Relaxed structures: Fr4BiAsP4

In Fr4BiAsP4, every P atom was replaced by N or Sb. Each began in the structure of Fr4BiAsP4, and the atoms and the lattice relaxed within its symmetry.

Fr4BiAsP4 (Fmm2), relaxed in r2SCAN:
{"group": "Fmm2", "cell": {"a": 10.129, "b": 10.627, "c": 15.534}, "sites": [["As", "4a", 0, 0, 0.3559], ["Bi", "4a", 0, 0, 0.6583], ["Fr", "8b", 0.25, 0.25, 0.253], ["Fr", "8c", 0, 0.215, 0.9968], ["P", "8d", 0.1962, 0, 0.4278], ["P", "8d", 0.2125, 0, 0.5653]]}

Fr4BiAsN4 (Fmm2), relaxed in PBEsol:
{"group": "Fmm2", "cell": {"a": 9.869, "b": 10.161, "c": 13.731}, "sites": [["As", "4a", 0, 0, 0.3984], ["Bi", "4a", 0, 0, 0.6254], ["Fr", "8b", 0.25, 0.25, 0.2582], ["Fr", "8c", 0, 0.1808, 0.9945], ["N", "8d", 0.212, 0, 0.4499], ["N", "8d", 0.233, 0, 0.5356]]}

Fr4BiAsSb4 (Fmm2), relaxed in PBEsol:
{"group": "Fmm2", "cell": {"a": 10.003, "b": 11.434, "c": 16.783}, "sites": [["As", "4a", 0, 0, 0.3423], ["Bi", "4a", 0, 0, 0.67], ["Fr", "8b", 0.25, 0.25, 0.2506], ["Fr", "8c", 0, 0.2453, 0.998], ["Sb", "8d", 0.2272, 0, 0.4153], ["Sb", "8d", 0.243, 0, 0.58]]}
